Relaxed point defects in ZnMgSiO4 (Pnma)

Each is one defect in a periodic cell, named by the atoms that it adds and removes. Nearby atoms may have rearranged, and its site needn't be the most stable one. Unless it was free, the lattice is the bulk crystal's, which may come from another functional.

One interstitial Mg atom (Mg17O64Si16Zn16, charge +2), loosely relaxed in r2SCAN:
113
Lattice="0 -5.9802 -9.5501 0 5.9802 -9.5501 10.2555 -5.9802 0" pbc="T T T"
Mg 2.332 -1.592 -16.924
Mg 7.921 -4.444 -16.788
Zn 5.094 -3.011 -16.714
O 8.521 -6.183 -15.775
O 0.549 -1.607 -15.794
O 6.107 -4.434 -15.624
O 8.56 -2.836 -15.642
O 3.429 -2.806 -15.387
O 0.947 1.452 -15.404
O 5.607 -1.416 -15.335
O 3.234 -0.242 -15.245
Si 4.111 -1.514 -14.645
Zn 1.334 -0.388 -14.625
Mg 2.813 -4.486 -14.371
Mg 7.416 -1.478 -14.273
Mg 8.945 -5.595 -14.03
Si 6.133 -4.447 -14.005
O 7.059 -5.683 -13.425
O 4.635 -4.561 -13.315
O 6.786 -3.14 -13.26
O 9.245 -7.405 -13.24
O 1.676 -3.157 -13
O 4.117 -1.531 -13.028
O 1.72 2.78 -12.986
O 1.69 0.19 -12.873
O 9.686 -4.346 -12.843
Si 0.972 -4.462 -12.282
Si 0.963 1.523 -12.241
Zn 4.978 -5.918 -11.881
Zn 5.133 -2.962 -11.932
Mg 2.3 -1.546 -11.868
Zn 5.114 -0.01 -11.915
Mg 7.903 -4.377 -11.728
Si 9.255 -7.459 -11.598
Si 9.263 -1.458 -11.581
O 8.52 -8.746 -10.913
O 8.552 -6.145 -10.907
O 0.513 -1.503 -10.923
O 8.568 -0.154 -10.877
O 0.533 4.482 -10.928
O 6.07 -4.48 -10.822
O 8.518 -2.724 -10.848
O 6.076 1.509 -10.844
O 0.979 -4.463 -10.659
O 5.653 -7.429 -10.591
O 3.385 -6.183 -10.575
O 3.439 -2.809 -10.573
O 5.666 -1.49 -10.552
O 3.417 -0.221 -10.585
O 0.976 1.505 -10.635
O 3.428 3.189 -10.603
Si 4.145 -7.479 -9.904
Si 4.153 -1.503 -9.874
Zn 10.247 -11.943 -9.564
Zn 10.239 -8.967 -9.552
Mg 2.818 -4.481 -9.56
Zn 10.241 -2.992 -9.551
Mg 2.817 1.476 -9.595
Mg 7.412 -7.473 -9.535
Zn 10.239 -5.998 -9.534
Mg 7.411 -1.47 -9.505
Si 6.088 -4.47 -9.194
Si 6.07 1.511 -9.226
O 6.787 -9.146 -8.527
O 6.844 -5.769 -8.522
O 4.579 -4.518 -8.509
O 6.802 -3.178 -8.493
O 9.273 -1.507 -8.464
O 6.805 0.226 -8.519
O 4.558 1.499 -8.545
O 9.25 -7.501 -8.434
O 4.163 -7.472 -8.277
O 4.146 -1.501 -8.256
O 9.708 -10.46 -8.184
O 1.678 -5.802 -8.179
O 9.695 -4.485 -8.176
O 1.696 -3.204 -8.183
O 1.661 0.162 -8.217
O 1.704 2.735 -8.245
Si 0.96 -4.491 -7.502
Si 0.962 1.466 -7.515
Zn 5.261 -6.033 -7.217
Zn 5.1 -2.994 -7.163
Mg 2.283 -1.489 -7.215
Zn 5.114 0.017 -7.184
Mg 7.957 -4.504 -7.136
Si 9.254 -1.51 -6.857
Si 9.255 -7.506 -6.811
O 8.524 -6.211 -6.114
O 8.533 -2.785 -6.111
O 0.528 -1.505 -6.145
O 6.086 -4.494 -6.046
O 0.95 1.491 -5.89
O 3.413 -2.731 -5.833
O 5.647 -1.466 -5.796
O 3.419 -0.154 -5.84
Si 4.132 -1.435 -5.126
Zn 10.233 -5.965 -4.778
Mg 2.919 -4.282 -4.761
Zn 10.165 -3.038 -4.772
Mg 7.32 -1.681 -4.796
Zn 0.078 -2.9 -4.742
Si 6.098 -4.529 -4.422
O 4.583 -4.498 -3.751
O 9.271 -7.451 -3.655
O 6.808 -5.811 -3.707
O 6.816 -3.233 -3.718
O 4.147 -1.474 -3.502
O 9.699 -4.465 -3.394
O 1.697 0.224 -3.435
Zn 5.124 -2.977 -2.385
Mg 2.277 -1.471 -2.412
Mg 7.942 -4.48 -2.331

One interstitial Zn atom (Mg16O64Si16Zn17, charge +2), loosely relaxed in r2SCAN:
113
Lattice="0 -5.9802 -9.5501 0 5.9802 -9.5501 10.2555 -5.9802 0" pbc="T T T"
Mg 2.282 -1.473 -16.775
Mg 7.943 -4.506 -16.682
Zn 5.113 -2.989 -16.725
O 8.541 -6.202 -15.69
O 0.538 -1.495 -15.725
O 6.09 -4.484 -15.633
O 3.399 -2.738 -15.43
O 5.662 -1.501 -15.352
O 3.437 -0.166 -15.401
O 0.949 1.502 -15.441
Si 4.137 -1.468 -14.695
Mg 2.767 -4.383 -14.545
Zn 10.237 -5.996 -14.367
Zn 10.254 -8.949 -14.342
Mg 7.404 -1.48 -14.31
Si 6.092 -4.473 -14.027
O 6.799 -5.812 -13.4
O 4.546 -4.362 -13.416
O 6.834 -3.213 -13.285
O 9.238 -7.516 -13.248
O 4.147 -1.487 -13.072
O 9.699 -4.51 -12.976
O 1.678 -3.167 -13.02
O 1.668 0.15 -13.022
O 1.68 2.723 -13.023
Zn 3.816 -5.65 -12.283
Si 0.999 -4.459 -12.276
Si 0.96 1.434 -12.309
Mg 2.287 -1.492 -12.001
Zn 5.111 0.003 -11.952
Mg 8.048 -4.272 -11.944
Zn 5.178 -2.928 -11.947
Si 9.227 -7.496 -11.631
Zn 6.414 -6.31 -11.624
Si 9.265 -1.431 -11.597
O 8.352 -6.225 -11.031
O 8.55 -8.789 -10.885
O 8.545 -2.721 -10.882
O 0.471 -1.422 -10.943
O 8.555 -0.147 -10.886
O 0.527 4.512 -10.931
O 6.146 -4.476 -10.849
O 6.08 1.49 -10.834
O 0.988 -4.439 -10.659
O 0.951 1.483 -10.685
O 3.426 -2.806 -10.629
O 5.657 -1.495 -10.57
O 3.401 -0.209 -10.617
O 3.393 3.214 -10.621
O 5.681 -7.592 -10.487
O 3.423 -6.149 -10.509
Si 4.134 -7.485 -9.879
Si 4.128 -1.501 -9.911
Zn 10.217 -8.992 -9.565
Zn 10.227 -2.99 -9.561
Mg 2.823 1.486 -9.597
Zn 10.251 -11.944 -9.544
Mg 2.804 -4.421 -9.509
Mg 7.414 -1.481 -9.504
Zn 0.116 -0.052 -9.513
Mg 7.46 -7.571 -9.36
Si 6.11 -4.473 -9.208
Si 6.087 1.473 -9.211
O 4.59 -4.466 -8.553
O 4.563 1.505 -8.554
O 6.825 -9.218 -8.474
O 6.81 -5.798 -8.541
O 6.834 -3.189 -8.511
O 9.276 -1.496 -8.467
O 6.788 0.172 -8.505
O 9.286 -7.472 -8.446
O 4.135 -7.474 -8.273
O 4.119 -1.504 -8.289
O 9.687 -10.463 -8.183
O 1.683 -5.756 -8.219
O 9.703 -4.517 -8.218
O 1.659 -3.168 -8.212
O 1.71 0.21 -8.209
O 1.674 2.799 -8.237
Si 0.947 -4.473 -7.509
Si 0.957 1.507 -7.534
Zn 5.113 -5.959 -7.165
Zn 5.116 -2.988 -7.176
Mg 2.275 -1.497 -7.206
Zn 5.101 -0.01 -7.191
Mg 7.951 -4.484 -7.149
Si 9.27 -7.481 -6.819
Si 9.278 -1.504 -6.849
O 8.551 -8.775 -6.119
O 8.52 -6.184 -6.143
O 6.107 -4.476 -6.066
O 8.566 -2.81 -6.146
O 0.525 -1.461 -6.137
O 0.941 1.498 -5.908
O 3.386 -2.785 -5.844
O 5.635 -1.513 -5.804
O 3.419 -0.177 -5.813
Si 4.116 -1.504 -5.148
Mg 2.811 -4.492 -4.851
Zn 10.244 -8.97 -4.791
Zn 10.127 -5.932 -4.836
Mg 7.421 -1.555 -4.848
Si 6.097 -4.476 -4.444
O 4.567 -4.479 -3.785
O 9.273 -7.46 -3.669
O 6.821 -5.768 -3.737
O 6.799 -3.17 -3.727
O 4.081 -1.502 -3.506
O 9.754 -4.551 -3.414
O 1.872 0.249 -3.329
Mg 7.938 -4.486 -2.357
Zn 5.051 -3.049 -2.403
Mg 2.179 -1.707 -2.411

One interstitial Zn atom (Mg16O64Si16Zn17, charge +1, atomic moments summing to 0.7 μB), relaxed in r2SCAN:
113
Lattice="0 -5.9802 -9.5501 0 5.9802 -9.5501 10.2555 -5.9802 0" pbc="T T T"
Mg 2.278 -1.474 -16.764
Mg 7.948 -4.502 -16.692
Zn 5.111 -2.992 -16.725
O 8.549 -6.2 -15.706
O 6.112 -4.468 -15.664
O 0.537 -1.495 -15.718
O 3.374 -2.729 -15.424
O 5.653 -1.497 -15.35
O 3.432 -0.163 -15.391
O 0.942 1.509 -15.438
Si 4.129 -1.471 -14.688
Mg 2.787 -4.406 -14.529
Zn 10.218 -5.987 -14.36
Zn 0.008 -2.967 -14.333
Mg 7.4 -1.467 -14.311
Si 6.121 -4.437 -14.051
O 4.561 -4.324 -13.503
O 6.932 -5.715 -13.435
O 6.835 -3.159 -13.301
O 9.237 -7.516 -13.249
O 4.139 -1.48 -13.064
O 9.699 -4.512 -12.97
O 1.666 -3.145 -13.015
O 1.673 0.163 -13.017
O 1.665 2.738 -13.013
Zn 3.959 -5.705 -12.259
Si 1.028 -4.46 -12.277
Si 0.957 1.443 -12.304
Mg 8.022 -4.296 -11.967
Zn 5.16 -2.971 -11.952
Mg 2.28 -1.482 -11.996
Zn 5.111 0.002 -11.951
Zn 6.267 -6.251 -11.65
Si 9.197 -7.496 -11.632
Si 9.268 -1.439 -11.603
O 8.295 -6.255 -11.027
O 8.559 -8.811 -10.893
O 8.561 -2.734 -10.893
O 0.449 -1.409 -10.948
O 8.551 -0.16 -10.889
O 0.527 4.517 -10.938
O 6.248 -4.377 -10.807
O 6.088 1.482 -10.839
O 0.989 -4.439 -10.659
O 0.944 1.481 -10.681
O 3.414 -2.806 -10.625
O 5.653 -1.496 -10.576
O 3.393 -0.216 -10.615
O 3.391 3.164 -10.604
O 3.295 -6.242 -10.472
O 5.666 -7.629 -10.401
Si 4.105 -7.52 -9.854
Si 4.129 -1.506 -9.916
Zn 10.216 -8.99 -9.576
Zn 10.235 -2.988 -9.569
Mg 2.826 1.471 -9.596
Zn 0.008 -5.966 -9.55
Mg 2.812 -4.456 -9.528
Mg 7.412 -1.488 -9.514
Zn 0.083 -0.042 -9.522
Mg 7.439 -7.552 -9.377
Si 6.14 -4.447 -9.189
Si 6.096 1.473 -9.215
O 4.602 -4.475 -8.572
O 4.572 1.497 -8.554
O 6.85 -9.228 -8.48
O 9.276 -7.47 -8.45
O 6.83 -5.774 -8.511
O 6.835 -3.16 -8.457
O 9.283 -1.502 -8.469
O 6.792 0.164 -8.513
O 4.123 -1.503 -8.294
O 9.688 -10.462 -8.189
O 4.115 -7.493 -8.24
O 1.677 -5.757 -8.2
O 9.698 -4.515 -8.209
O 1.655 -3.171 -8.223
O 1.699 0.207 -8.22
O 1.669 2.797 -8.234
Si 0.944 -4.468 -7.507
Si 0.956 1.504 -7.534
Zn 5.107 -5.963 -7.17
Zn 5.11 -2.993 -7.175
Mg 2.276 -1.498 -7.227
Zn 5.117 -0.016 -7.181
Mg 7.95 -4.479 -7.129
Si 9.281 -1.508 -6.85
Si 9.27 -7.48 -6.824
O 8.557 -8.772 -6.122
O 8.528 -6.184 -6.136
O 6.103 -4.478 -6.06
O 8.57 -2.805 -6.135
O 0.528 -1.461 -6.148
O 3.387 -2.817 -5.896
O 0.951 1.495 -5.908
O 5.622 -1.506 -5.783
O 3.395 -0.204 -5.843
Si 4.084 -1.531 -5.165
Zn 10.246 -8.964 -4.785
Zn 10.145 -5.933 -4.835
Mg 2.813 -4.49 -4.841
Mg 7.414 -1.521 -4.828
Si 6.096 -4.472 -4.438
O 4.573 -4.479 -3.775
O 9.281 -7.455 -3.676
O 6.83 -5.762 -3.739
O 6.811 -3.171 -3.731
O 3.98 -1.602 -3.547
O 9.776 -4.567 -3.409
O 1.931 0.278 -3.33
Mg 7.945 -4.495 -2.36
Zn 5.071 -3.003 -2.396
Mg 2.205 -1.681 -2.389

One interstitial Si atom (Mg16O64Si17Zn16, charge +4), loosely relaxed in r2SCAN:
113
Lattice="0 -5.9802 -9.5501 0 5.9802 -9.5501 10.2555 -5.9802 0" pbc="T T T"
Zn 10.219 -5.948 -19.08
Mg 2.277 -1.449 -16.809
Mg 7.943 -4.522 -16.657
Zn 5.134 -2.953 -16.739
O 8.524 -6.218 -15.677
O 0.539 -1.496 -15.747
O 5.971 -4.509 -15.56
O 3.438 -2.733 -15.454
O 0.947 1.479 -15.451
O 5.67 -1.485 -15.385
O 3.446 -0.163 -15.401
Mg 2.715 -4.319 -14.651
Si 4.157 -1.458 -14.704
Zn 10.223 -6.009 -14.387
Zn 0.001 -2.963 -14.367
Zn 10.223 -3.012 -14.361
Mg 7.369 -1.505 -14.31
Si 6.054 -4.568 -13.969
O 6.787 -5.882 -13.375
O 6.705 -3.26 -13.254
O 9.259 -7.551 -13.245
O 4.464 -4.652 -13.201
O 1.71 -3.173 -13.06
O 4.177 -1.529 -13.079
O 1.665 2.663 -13.078
O 9.678 -4.53 -12.992
O 1.654 0.107 -13.037
Si 3.655 -5.838 -12.429
Si 0.938 1.384 -12.334
Si 1.035 -4.404 -12.243
Mg 2.315 -1.484 -12.003
Zn 5.124 -0.012 -11.956
Mg 8.072 -4.243 -11.921
Zn 5.219 -2.903 -11.86
Si 9.269 -7.508 -11.629
Zn 6.536 -6.294 -11.557
Si 9.24 -1.404 -11.597
O 8.438 -6.209 -11.014
O 8.576 -8.792 -10.881
O 8.543 -2.698 -10.872
O 0.512 -1.442 -10.94
O 8.543 -0.128 -10.869
O 0.509 4.564 -10.938
O 3.685 -6.062 -10.803
O 6.198 -4.464 -10.844
O 6.119 1.464 -10.806
O 0.964 1.52 -10.714
O 1.046 -4.42 -10.644
O 3.444 -2.768 -10.63
O 3.418 -0.175 -10.622
O 3.423 3.272 -10.643
O 5.754 -7.635 -10.52
O 5.668 -1.462 -10.526
Si 4.226 -7.456 -9.939
Si 4.129 -1.459 -9.893
Zn 10.176 -2.993 -9.551
Mg 2.814 1.49 -9.582
Zn 10.228 -8.98 -9.543
Mg 2.81 -4.31 -9.474
Mg 7.416 -1.462 -9.476
Zn 0.104 -0.042 -9.537
Mg 7.497 -7.59 -9.328
Si 6.128 -4.466 -9.207
Si 6.097 1.474 -9.185
O 6.807 -5.806 -8.556
O 4.595 -4.455 -8.583
O 4.561 1.547 -8.559
O 6.841 -3.184 -8.495
O 9.265 -1.491 -8.468
O 6.779 0.179 -8.455
O 6.826 -9.215 -8.437
O 9.297 -7.482 -8.438
O 4.114 -7.367 -8.358
O 1.715 -5.73 -8.265
O 4.098 -1.482 -8.268
O 9.686 -10.472 -8.181
O 9.683 -4.521 -8.236
O 1.647 -3.153 -8.199
O 1.696 0.216 -8.22
O 1.665 2.802 -8.248
Si 0.934 1.511 -7.554
Si 0.95 -4.479 -7.514
Zn 5.119 -5.933 -7.166
Mg 7.944 -4.484 -7.153
Zn 5.149 -2.963 -7.204
Mg 2.218 -1.484 -7.215
Zn 5.088 0.009 -7.21
Si 9.27 -1.509 -6.851
Si 9.244 -7.499 -6.816
O 8.468 -6.201 -6.159
O 8.525 -8.79 -6.104
O 6.086 -4.45 -6.067
O 8.568 -2.82 -6.142
O 0.49 -1.452 -6.113
O 0.903 1.493 -5.92
O 3.344 -2.764 -5.818
O 5.611 -1.506 -5.785
O 3.379 -0.136 -5.801
Si 4.085 -1.479 -5.209
Zn 9.999 -5.916 -4.881
Mg 2.8 -4.508 -4.864
Mg 7.43 -1.583 -4.845
Si 6.083 -4.469 -4.447
O 4.557 -4.433 -3.765
O 9.233 -7.47 -3.668
O 6.798 -5.77 -3.742
O 6.799 -3.174 -3.71
O 4.022 -1.335 -3.511
O 9.832 -4.63 -3.389
O 2.066 0.305 -3.218
Mg 7.953 -4.486 -2.344
Zn 5.159 -3.121 -2.342
Mg 2.07 -1.965 -2.306

One interstitial Si atom (Mg16O64Si17Zn16, charge +3, atomic moments summing to 0.6 μB), loosely relaxed in r2SCAN:
113
Lattice="0 -5.9802 -9.5501 0 5.9802 -9.5501 10.2555 -5.9802 0" pbc="T T T"
Mg 2.275 -1.462 -16.782
Mg 7.944 -4.518 -16.677
Zn 5.131 -2.965 -16.743
O 8.537 -6.213 -15.694
O 0.543 -1.493 -15.732
O 6.042 -4.488 -15.626
O 3.424 -2.738 -15.437
O 5.664 -1.482 -15.38
O 3.441 -0.162 -15.393
O 0.942 1.494 -15.445
Si 4.15 -1.462 -14.699
Mg 2.76 -4.366 -14.607
Zn 10.222 -5.999 -14.373
Zn 10.224 -3.002 -14.352
Zn 0.025 -2.955 -14.339
Mg 7.374 -1.489 -14.313
Si 6.079 -4.516 -14.027
O 6.885 -5.778 -13.398
O 4.476 -4.601 -13.412
O 9.246 -7.539 -13.251
O 6.712 -3.205 -13.284
O 4.173 -1.511 -13.073
O 9.686 -4.526 -12.982
O 1.681 -3.107 -13.042
O 1.672 0.152 -13.029
O 1.66 2.714 -13.04
Si 3.884 -5.809 -12.328
Si 0.944 1.422 -12.318
Si 1.107 -4.399 -12.237
Mg 2.292 -1.456 -11.995
Zn 5.121 -0.006 -11.95
Mg 8.041 -4.294 -11.946
Zn 5.216 -2.909 -11.898
Si 9.21 -7.506 -11.634
Zn 6.311 -6.227 -11.609
Si 9.255 -1.429 -11.608
O 8.3 -6.264 -11.031
O 0.526 4.558 -10.96
O 8.579 -8.827 -10.898
O 8.565 -2.731 -10.889
O 0.457 -1.402 -10.946
O 8.544 -0.159 -10.875
O 6.23 -4.381 -10.813
O 6.12 1.454 -10.82
O 3.428 -6.226 -10.685
O 0.946 1.501 -10.695
O 1.042 -4.41 -10.634
O 3.451 -2.808 -10.638
O 3.398 -0.214 -10.618
O 3.418 3.17 -10.629
O 5.696 -7.636 -10.474
O 5.666 -1.468 -10.54
Si 4.156 -7.529 -9.894
Si 4.133 -1.495 -9.903
Zn 10.213 -8.983 -9.559
Zn 10.204 -2.998 -9.562
Mg 2.814 1.46 -9.586
Zn 10.237 -11.935 -9.545
Mg 2.805 -4.38 -9.485
Mg 7.423 -1.475 -9.489
Zn 0.086 -0.042 -9.522
Mg 7.463 -7.557 -9.376
Si 6.132 -4.442 -9.187
Si 6.104 1.468 -9.198
O 4.592 -4.472 -8.58
O 4.57 1.518 -8.564
O 6.834 -9.214 -8.47
O 6.812 -5.782 -8.535
O 6.826 -3.16 -8.455
O 9.283 -1.504 -8.468
O 6.793 0.171 -8.475
O 9.274 -7.48 -8.45
O 4.103 -7.436 -8.304
O 4.108 -1.508 -8.28
O 9.687 -10.472 -8.187
O 1.702 -5.743 -8.238
O 9.686 -4.52 -8.216
O 1.65 -3.159 -8.206
O 1.691 0.213 -8.224
O 1.668 2.799 -8.239
Si 0.947 -4.475 -7.511
Si 0.943 1.508 -7.542
Zn 5.118 -5.943 -7.167
Zn 5.115 -2.976 -7.168
Mg 2.23 -1.485 -7.229
Zn 5.097 -0.007 -7.212
Mg 7.944 -4.473 -7.138
Si 9.24 -7.496 -6.826
Si 9.28 -1.514 -6.849
O 8.477 -6.196 -6.157
O 8.528 -8.787 -6.115
O 6.087 -4.448 -6.057
O 8.577 -2.818 -6.13
O 0.492 -1.453 -6.132
O 3.352 -0.176 -5.873
O 0.929 1.493 -5.908
O 3.364 -2.791 -5.832
O 5.601 -1.479 -5.751
Si 4.058 -1.48 -5.199
Zn 10.027 -5.918 -4.886
Mg 2.799 -4.505 -4.844
Mg 7.43 -1.544 -4.835
Si 6.088 -4.457 -4.437
O 4.565 -4.44 -3.756
O 9.236 -7.475 -3.68
O 6.821 -5.753 -3.745
O 6.801 -3.158 -3.709
O 3.943 -1.374 -3.527
O 9.9 -4.672 -3.379
O 2.231 0.417 -3.189
Mg 7.972 -4.512 -2.35
Zn 5.155 -3.098 -2.339
Mg 2.158 -1.837 -2.329

O in place of one Mg atom (Mg15O65Si16Zn16, charge -2), loosely relaxed in r2SCAN:
112
Lattice="0 -5.9802 -9.5501 0 5.9802 -9.5501 10.2555 -5.9802 0" pbc="T T T"
Zn 5.206 -2.975 -16.705
Mg 2.291 -1.446 -16.726
Mg 8.118 -4.493 -16.622
O 8.399 -6.293 -15.695
O 0.513 -1.512 -15.683
O 6.131 -4.533 -15.587
O 0.273 1.395 -15.491
O 3.507 -2.928 -15.358
O 3.407 -0.371 -15.424
O 5.692 -1.536 -15.305
Si 4.154 -1.58 -14.672
Mg 2.837 -4.532 -14.36
Mg 7.444 -1.531 -14.277
Zn 0.151 -0.065 -14.218
Si 6.119 -4.533 -13.969
O 6.816 -5.838 -13.263
O 4.596 -4.555 -13.299
O 6.832 -3.238 -13.259
O 9.277 -7.498 -13.207
O 1.714 -3.199 -12.996
O 4.155 -1.563 -13.042
O 9.715 -4.501 -12.87
O 1.623 0.125 -12.853
O 1.587 2.895 -12.808
Si 1.004 -4.493 -12.285
Si 0.996 1.494 -12.25
Mg 2.299 -1.507 -11.968
Zn 5.085 0.003 -11.994
Zn 5.153 -6.026 -11.94
Mg 7.998 -4.475 -11.891
Zn 5.142 -3.014 -11.941
Si 9.275 -7.486 -11.584
Si 9.302 -1.462 -11.567
O 8.537 -8.771 -10.89
O 8.557 -6.188 -10.884
O 8.584 -2.769 -10.871
O 0.533 -1.53 -10.904
O 8.546 -0.184 -10.884
O 6.131 -4.501 -10.828
O 6.123 1.487 -10.814
O 0.545 4.57 -10.84
O 1.043 -4.499 -10.677
O 5.679 -7.496 -10.589
O 3.447 -6.189 -10.593
O 3.471 -2.796 -10.596
O 5.702 -1.491 -10.592
O 3.449 -0.203 -10.598
O 0.999 1.492 -10.6
O 3.439 3.182 -10.572
Si 4.172 -7.485 -9.888
Si 4.191 -1.489 -9.915
Mg 2.818 -4.467 -9.563
Zn 0 0.015 -9.559
Mg 2.85 1.49 -9.578
Zn 0.031 3.007 -9.551
Mg 7.437 -7.486 -9.504
Zn 0.017 -2.992 -9.544
Mg 7.457 -1.478 -9.528
Zn 0.045 -5.923 -9.444
Si 6.129 -4.518 -9.207
Si 6.134 1.487 -9.196
O 4.606 -4.494 -8.551
O 6.84 -9.171 -8.502
O 6.854 -5.791 -8.505
O 6.843 -3.199 -8.519
O 6.848 0.187 -8.504
O 4.611 1.484 -8.527
O 9.267 -7.416 -8.437
O 9.29 -1.505 -8.425
O 9.786 -10.394 -8.257
O 4.183 -7.481 -8.276
O 1.69 -3.081 -8.306
O 4.208 -1.466 -8.295
O 9.73 -4.47 -8.168
O 1.73 0.247 -8.213
O 1.708 2.831 -8.183
O 1.778 -5.661 -8.102
Si 0.99 1.526 -7.5
Si 1.103 -4.334 -7.345
Mg 2.28 -1.44 -7.284
Zn 5.228 -2.985 -7.219
Zn 5.193 -0.008 -7.158
Zn 4.96 -5.909 -7.066
Mg 7.966 -4.518 -7.123
Si 9.245 -7.452 -6.814
Si 9.248 -1.522 -6.8
O 0.523 -1.488 -6.173
O 8.442 -8.687 -6.15
O 8.592 -6.128 -6.09
O 6.116 -4.5 -6.057
O 8.579 -2.86 -6.113
O 3.476 -2.82 -6.074
O 2.174 -3.724 -5.91
O 0.992 1.489 -5.88
O 5.611 -1.555 -5.778
O 3.372 -0.259 -5.824
Si 4.089 -1.545 -5.13
Zn 10.228 -5.983 -4.77
Zn 10.244 -3.013 -4.771
Zn 0.231 -2.983 -4.742
Mg 7.43 -1.524 -4.737
Si 6.129 -4.503 -4.424
O 6.879 -5.8 -3.744
O 4.655 -4.496 -3.717
O 6.88 -3.204 -3.749
O 9.309 -7.474 -3.64
O 4.083 -1.561 -3.523
O 9.731 -4.489 -3.381
O 1.709 0.189 -3.448
Zn 5.064 -3.06 -2.396
Mg 2.279 -1.476 -2.375
Mg 7.953 -4.488 -2.347

O in place of one Mg atom (Mg15O65Si16Zn16, charge -4), loosely relaxed in r2SCAN:
112
Lattice="0 -5.9802 -9.5501 0 5.9802 -9.5501 10.2555 -5.9802 0" pbc="T T T"
Zn 10.248 -5.955 -18.987
Zn 5.265 -2.92 -16.669
Mg 2.252 -1.554 -16.711
Mg 8.108 -4.486 -16.631
O 8.445 -6.269 -15.671
O 0.488 -1.53 -15.682
O 6.187 -4.492 -15.584
O 0.721 1.485 -15.515
O 3.532 -2.972 -15.362
O 3.204 -0.516 -15.268
O 5.647 -1.517 -15.242
Si 4.131 -1.635 -14.62
Mg 2.851 -4.455 -14.3
Mg 7.449 -1.531 -14.279
Zn 0.14 0.035 -14.31
Si 6.134 -4.496 -13.969
O 6.809 -5.837 -13.307
O 6.884 -3.224 -13.258
O 9.267 -7.529 -13.219
O 4.639 -4.453 -13.231
O 1.704 -3.212 -13.003
O 4.154 -1.589 -12.985
O 9.727 -4.575 -12.894
O 1.625 0.105 -12.838
O 1.653 2.847 -12.707
Si 0.991 -4.509 -12.288
Si 0.96 1.451 -12.234
Mg 2.279 -1.531 -11.952
Zn 5.031 0.017 -11.977
Zn 5.217 -5.964 -11.878
Mg 8.043 -4.484 -11.935
Zn 5.231 -2.983 -11.898
Si 9.279 -7.522 -11.598
Si 9.272 -1.465 -11.573
O 8.519 -8.801 -10.899
O 8.557 -6.224 -10.911
O 6.276 -4.481 -10.882
O 8.587 -2.791 -10.877
O 0.519 -1.571 -10.899
O 8.497 -0.208 -10.854
O 0.518 4.557 -10.852
O 6.093 1.484 -10.812
O 1.049 -4.514 -10.694
O 3.434 -6.202 -10.601
O 3.438 -2.789 -10.599
O 3.43 -0.205 -10.557
O 0.961 1.462 -10.58
O 5.683 -7.471 -10.525
O 5.672 -1.489 -10.536
O 3.45 3.194 -10.53
Si 4.153 -1.51 -9.881
Si 4.17 -7.459 -9.847
Mg 2.866 -4.492 -9.628
Mg 2.831 1.496 -9.55
Zn 10.144 -9.073 -9.479
Mg 7.447 -7.469 -9.493
Zn 10.22 -6.009 -9.546
Zn 10.237 -3.003 -9.545
Mg 7.432 -1.503 -9.484
Si 6.258 -4.508 -9.243
Si 6.098 1.492 -9.191
O 4.713 -4.587 -8.804
O 7.035 -5.748 -8.568
O 6.818 -9.165 -8.523
O 6.87 -3.187 -8.511
O 6.797 0.181 -8.492
O 4.589 1.502 -8.524
O 9.256 -7.435 -8.428
O 1.553 -3.078 -8.36
O 9.242 -1.568 -8.412
O 1.689 -5.881 -8.284
O 4.117 -1.516 -8.256
O 9.709 -10.517 -8.24
O 4.156 -7.457 -8.23
O 1.726 0.225 -8.191
O 1.692 2.784 -8.179
O 9.719 -4.497 -8.143
Si 0.971 1.49 -7.478
Si 1.477 -4.469 -7.411
Mg 2.217 -1.484 -7.331
Mg 7.895 -4.522 -7.118
Zn 4.733 -3.14 -7.118
Zn 5.206 -0.011 -7.141
Zn 4.479 -5.721 -7.04
O 3.104 -4.29 -7.025
Si 9.219 -7.484 -6.799
Si 9.228 -1.537 -6.796
O 8.371 -8.694 -6.194
O 0.502 -1.472 -6.186
O 8.571 -6.141 -6.084
O 5.985 -4.529 -6.062
O 8.536 -2.857 -6.093
O 0.976 1.475 -5.859
O 5.539 -1.664 -5.789
O 3.702 0.103 -5.769
O 2.959 -2.257 -5.619
Si 4.096 -1.305 -5.051
Zn 1.238 -2.936 -4.997
Zn 10.214 -3.019 -4.767
Mg 7.386 -1.546 -4.761
Zn 10.196 -6.038 -4.746
Si 6.055 -4.503 -4.432
O 6.846 -3.221 -3.755
O 6.813 -5.792 -3.736
O 4.597 -4.462 -3.686
O 9.247 -7.408 -3.621
O 1.716 0.181 -3.458
O 9.718 -4.501 -3.374
O 4.19 -1.396 -3.428
Mg 7.919 -4.521 -2.356
Zn 5.056 -3.005 -2.394
Mg 2.293 -1.451 -2.321
